Relaxed structures: R-3m RbSmS2(10-14) on P63/m LaBr3(10-10)

2 cells of RbSmS2(10-14) on 2 of LaBr3(10-10), with [1-210] along [1-210]; the film is strained by +0.3% and −3.7% in the plane and +0.8% along its normal. The learned potential PET-MAD placed the film on the substrate, for up to three pairs of terminations. DFT then relaxed up to 6 Å on each side of the interface, with the rest of the substrate held and the rest of the film rigid, and the same atoms of each slab alone.

The interface (36 Br, 12 La, 12 Rb, 24 S and 12 Sm atoms), relaxed in r2SCAN+rVV10:
96
Lattice="0 7.973 0 -9.0303 0 0 0 0 50.4" pbc="T T F"
Br -7.9 4.936 6.555
Br -3.385 4.936 6.555
Br -7.9 1.825 8.022
Br -3.385 1.825 8.022
La -5.64 4.005 8.336
La -1.125 4.005 8.336
Br -5.64 7.08 8.631
Br -1.125 7.08 8.631
Br -7.902 4.815 10.292
Br -3.386 4.815 10.292
La -7.902 7.946 10.571
La -3.387 7.946 10.571
Br -5.645 2.066 10.81
Br -1.13 2.066 10.81
Br -5.644 6.712 12.279
Br -1.129 6.712 12.279
Br -7.902 1.261 13.469
Br -3.386 1.261 13.469
Br -7.902 5.865 14.936
Br -3.386 5.865 14.936
La -5.644 0 15.176
La -1.129 0 15.176
Br -5.644 3.139 15.532
Br -1.129 3.139 15.532
Br -7.902 0.847 17.121
Br -3.386 0.847 17.121
La -7.902 3.987 17.477
La -3.386 3.987 17.477
Br -5.644 6.095 17.717
Br -1.129 6.095 17.717
Br -5.644 2.725 19.184
Br -1.129 2.725 19.184
Br -7.902 5.248 20.374
Br -3.386 5.248 20.374
Br -3.368 1.894 21.75
Br -7.92 1.924 22.031
La -5.681 4.022 22.07
La -1.09 4.009 22.095
Br -5.761 7.147 22.354
Br -0.997 7.144 22.407
Br -3.387 4.781 23.9
La -3.391 7.894 24.041
Br -7.893 4.838 24.1
Br -5.525 2.088 24.701
Br -1.289 2.103 24.848
La -7.924 0.045 24.853
Br -1.371 6.62 25.924
Br -5.401 6.683 25.864
S -7.942 0.853 27.65
Rb -5.104 3.017 27.929
S -7.791 4.873 28.535
Sm -0.624 2.912 28.71
Sm -0.632 6.843 28.765
S -2.561 0.919 28.924
S -2.555 4.858 28.92
Rb -5.197 6.962 28.919
S -0.543 2.864 31.456
S -0.554 6.896 31.525
Rb -6.971 0.921 31.672
Sm -2.534 0.907 31.706
Rb -7.007 4.855 31.713
Sm -2.525 4.87 31.727
S -4.444 2.894 31.917
S -4.434 6.866 31.973
S -2.529 0.932 34.567
S -2.529 4.919 34.567
Rb -8.933 2.863 34.768
Sm -4.416 2.86 34.766
Rb -8.933 6.85 34.768
Sm -4.416 6.846 34.766
S -6.305 0.806 34.968
S -6.305 4.792 34.968
S -4.436 2.926 37.628
S -4.436 6.912 37.628
Sm -6.323 0.866 37.827
Rb -1.81 0.87 37.83
Sm -6.323 4.853 37.827
Rb -1.81 4.857 37.83
S -8.213 2.799 38.029
S -8.213 6.786 38.029
S -6.307 0.84 40.615
S -6.307 4.827 40.615
Sm -8.164 2.826 40.821
Rb -3.723 2.829 40.834
Sm -8.164 6.813 40.821
Rb -3.723 6.816 40.834
S -1.062 0.835 40.932
S -1.062 4.821 40.932
Sm -1.161 0.838 43.574
S -8.262 2.83 43.582
Sm -1.161 4.825 43.574
S -8.262 6.817 43.582
Rb -5.611 0.835 44.03
S -2.908 2.831 44.002
Rb -5.611 4.821 44.03
S -2.908 6.817 44.002

The strained slab of R-3m RbSmS2(10-14) alone (12 Rb, 24 S and 12 Sm atoms), relaxed in r2SCAN+rVV10:
48
Lattice="0 7.973 0 -9.0303 0 0 0 0 28.8" pbc="T T F"
S -7.624 0.904 6.605
Rb -4.984 2.898 6.558
S -7.624 4.891 6.605
Rb -4.984 6.884 6.566
S -2.376 0.905 7.006
Sm -0.401 2.898 7.018
S -2.376 4.891 7.006
Sm -0.401 6.884 7.018
S -0.499 2.897 9.713
S -0.5 6.883 9.713
Rb -6.918 0.902 9.835
Sm -2.482 0.903 9.819
Rb -6.919 4.889 9.835
Sm -2.482 4.89 9.819
S -4.382 2.895 10.018
S -4.382 6.881 10.018
S -2.45 0.938 12.676
S -2.45 4.924 12.676
Rb -8.855 2.869 12.877
Sm -4.337 2.865 12.875
Rb -8.855 6.855 12.877
Sm -4.337 6.851 12.875
S -6.227 0.811 13.077
S -6.227 4.798 13.077
S -4.357 2.931 15.737
S -4.357 6.917 15.737
Sm -6.245 0.871 15.936
Rb -1.732 0.875 15.938
Sm -6.245 4.858 15.936
Rb -1.732 4.862 15.938
S -8.134 2.804 16.138
S -8.134 6.791 16.138
S -6.229 0.845 18.724
S -6.229 4.832 18.724
Sm -8.085 2.832 18.93
Rb -3.645 2.835 18.943
Sm -8.085 6.818 18.93
Rb -3.645 6.821 18.943
S -0.983 0.84 19.041
S -0.983 4.827 19.041
Sm -1.083 0.844 21.683
S -8.184 2.836 21.691
Sm -1.083 4.83 21.683
S -8.184 6.822 21.691
Rb -5.533 0.84 22.138
S -2.83 2.836 22.111
Rb -5.533 4.826 22.138
S -2.83 6.823 22.111
